Relaxed point defects in Ga2Al4O9 (P3c1)

Each is one defect in a periodic cell, named by the atoms that it adds and removes. Nearby atoms may have rearranged, and its site needn't be the most stable one. Unless it was free, the lattice is the bulk crystal's, which may come from another functional.

One O vacancy (Al32Ga16O71), relaxed in r2SCAN:
119
Lattice="-9.6706 0 0 4.8353 -8.375 0 -14.506 8.375 13.1358" pbc="T T T"
Al -4.834 -5.571 0.218
Al -0.02 -5.6 0.216
Al -7.259 -1.393 0.217
Al -2.431 -1.384 0.217
O -3.924 -6.996 1.019
O 0.916 -6.995 1.033
O -1.693 -5.661 1.028
O -6.512 -5.633 1.047
O -4.079 -4.103 1.04
O 0.725 -4.086 1.005
O -6.386 -2.82 1
O -1.512 -2.8 1.028
O -8.944 -1.479 1.028
O -4.077 -1.448 0.965
O -6.485 0.098 1.032
O -1.641 0.121 1.021
Al -7.33 -4.155 1.816
Al -2.449 -4.164 1.904
Al -4.817 -0.092 1.901
Al -9.665 0.014 1.902
Ga -9.692 -2.775 2.46
Ga -12.09 1.397 2.452
Ga -7.226 1.393 2.453
Ga -5.014 -3.14 2.822
O -7.988 -5.387 3.222
O -3.2 -5.441 3.244
O -0.934 -4.253 3.229
O -7.916 -2.892 3.22
O -3.107 -2.9 3.247
O -5.61 -1.286 3.237
O -10.466 -1.226 3.234
O -8.199 -0.06 3.231
O -3.355 -0.065 3.231
O -10.346 1.337 3.231
O -5.496 1.297 3.234
Al 0.011 -5.586 4.103
Al -7.241 -1.385 4.099
Al -2.433 -1.402 4.1
Al -4.785 -5.622 4.163
Ga -7.267 -4.18 4.681
Ga -2.392 -4.178 4.675
Ga -9.67 -0.014 4.678
Ga -4.831 -0.004 4.663
O -8.999 -4.29 5.443
O -11.294 -2.612 5.448
O -6.457 -2.631 5.44
O -8.693 -1.469 5.439
O -11.415 -0.098 5.445
O -6.578 -0.109 5.446
O -13.708 1.574 5.431
O -11.104 2.747 5.42
O -6.278 2.725 5.446
O -4.146 -4.298 5.461
O -3.865 -1.462 5.45
O -8.882 1.556 5.459
Al -9.666 -2.788 6.341
Al -12.083 1.399 6.332
Al -7.239 1.394 6.341
Al -4.825 -2.788 6.352
Al -12.083 -1.39 6.788
Al -7.249 -1.391 6.792
Al -14.502 2.793 6.788
Al -9.657 2.798 6.817
O -12.995 -2.807 7.594
O -8.159 -2.808 7.588
O -10.399 -1.472 7.589
O -5.569 -1.477 7.592
O -12.854 0.108 7.59
O -8.018 0.105 7.592
O -15.411 1.377 7.588
O -10.58 1.385 7.585
O -12.815 2.716 7.581
O -7.978 2.711 7.597
O -15.27 4.293 7.59
O -10.436 4.292 7.595
Al -14.503 0.004 8.484
Al -9.668 0.004 8.48
Al -16.915 4.193 8.484
Al -12.087 4.191 8.485
Ga -16.922 1.399 9.043
Ga -12.091 1.399 9.039
Ga -19.339 5.588 9.049
Ga -14.502 5.589 9.04
O -13.714 -1.234 9.797
O -8.877 -1.233 9.796
O -15.976 -0.062 9.8
O -11.137 -0.062 9.792
O -13.83 1.313 9.796
O -8.995 1.313 9.798
O -16.131 2.951 9.797
O -11.296 2.951 9.799
O -18.392 4.124 9.796
O -13.556 4.125 9.795
O -16.243 5.499 9.795
O -11.411 5.497 9.798
Al -12.091 -1.393 10.678
Al -7.253 -1.393 10.681
Al -14.506 2.798 10.675
Al -9.673 2.802 10.684
Ga -9.676 0.009 11.246
Ga -14.508 -0.009 11.261
Ga -16.936 4.196 11.253
Ga -12.078 4.199 11.258
O -17.6 -0.101 12.015
O -12.746 -0.086 11.988
O -15.292 1.566 12.017
O -10.459 1.578 12.018
O -17.89 2.724 12.008
O -13.056 2.735 12.018
O -20.004 4.092 12.022
O -15.185 4.081 12.007
O -17.708 5.757 12.011
O -12.892 5.76 12.003
O -20.319 6.913 12.016
O -15.475 6.923 12.011
Al -16.932 1.396 12.902
Al -12.095 1.4 12.897
Al -14.525 5.587 12.889
Al -19.335 5.604 12.999
